Relaxed crystal structures

Cs3NiO2(O2) (P-1), relaxed in r2SCAN+U:
{"group": "P-1", "cell": {"a": 4.792, "b": 9.11, "c": 9.125, "alpha": 115.53, "beta": 91.44, "gamma": 92.73}, "sites": [["Cs", "2i", 0.223, 0.9195, 0.6133], ["Cs", "2i", 0.2556, 0.693, 0.1073], ["Cs", "2i", 0.2762, 0.3851, 0.3132], ["Ni", "1a", 0, 0, 0], ["Ni", "1d", 0.5, 0, 0], ["O", "2i", 0.1807, 0.4041, 0.6709], ["O", "2i", 0.2606, 0.1343, 0.9604], ["O", "2i", 0.2624, 0.0211, 0.1622], ["O", "2i", 0.3656, 0.2816, 0.5945]]}

Cs3NiO2(O2)2 (C2), relaxed in r2SCAN+U:
{"group": "C2", "cell": {"a": 11.026, "b": 16.981, "c": 5.025, "beta": 99.44}, "sites": [["Cs", "2a", 0, 0, 0], ["Cs", "2b", 0, 0.4024, 0.5], ["Cs", "4c", 0.2028, 0.7995, 0.9828], ["Cs", "4c", 0.2059, 0.597, 0.4162], ["Ni", "4c", 0.0002, 0.2027, 0.2499], ["O", "4c", 0.0339, 0.6557, 0.9017], ["O", "4c", 0.0608, 0.8983, 0.5013], ["O", "4c", 0.1118, 0.1755, 0.0513], ["O", "4c", 0.1122, 0.2302, 0.5512], ["O", "4c", 0.1466, 0.4471, 0.0776], ["O", "4c", 0.2178, 0.481, 0.9216]]}

Cs3NiO2(O2)2 (C2/c), relaxed in r2SCAN+U:
{"group": "C2/c", "cell": {"a": 11.439, "b": 15.922, "c": 5.215, "beta": 103.99}, "sites": [["Ni", "4a", 0, 0, 0], ["Cs", "4e", 0, 0.2082, 0.25], ["Cs", "8f", 0.3071, 0.9037, 0.553], ["O", "8f", 0.1095, 0.0202, 0.2976], ["O", "8f", 0.2391, 0.2454, 0.6188], ["O", "8f", 0.5424, 0.0883, 0.8627]]}

Rb3NiO2(O2)2 (C2/c), relaxed in r2SCAN+U:
{"group": "C2/c", "cell": {"a": 10.795, "b": 14.971, "c": 5.116, "beta": 103.84}, "sites": [["Ni", "4a", 0, 0, 0], ["Rb", "4e", 0, 0.2114, 0.25], ["Rb", "8f", 0.3105, 0.9057, 0.5545], ["O", "8f", 0.1162, 0.0254, 0.2978], ["O", "8f", 0.2368, 0.2467, 0.6204], ["O", "8f", 0.5466, 0.0875, 0.8623]]}

Cs3NiO2(O2)2 (P-1), relaxed in r2SCAN+U:
{"group": "P-1", "cell": {"a": 5.07, "b": 10.667, "c": 10.352, "alpha": 58.11, "beta": 77.89, "gamma": 72.6}, "sites": [["Ni", "1a", 0, 0, 0], ["Ni", "1d", 0.5, 0, 0], ["Cs", "2i", 0.0788, 0.1643, 0.2341], ["Cs", "2i", 0.3278, 0.2431, 0.5986], ["Cs", "2i", 0.3554, 0.585, 0.1915], ["O", "2i", 0.1795, 0.1468, 0.9228], ["O", "2i", 0.2684, 0.8923, 0.141], ["O", "2i", 0.1329, 0.4954, 0.0021], ["O", "2i", 0.4069, 0.9635, 0.5512], ["O", "2i", 0.8657, 0.344, 0.3856], ["O", "2i", 0.8051, 0.4529, 0.4208]]}
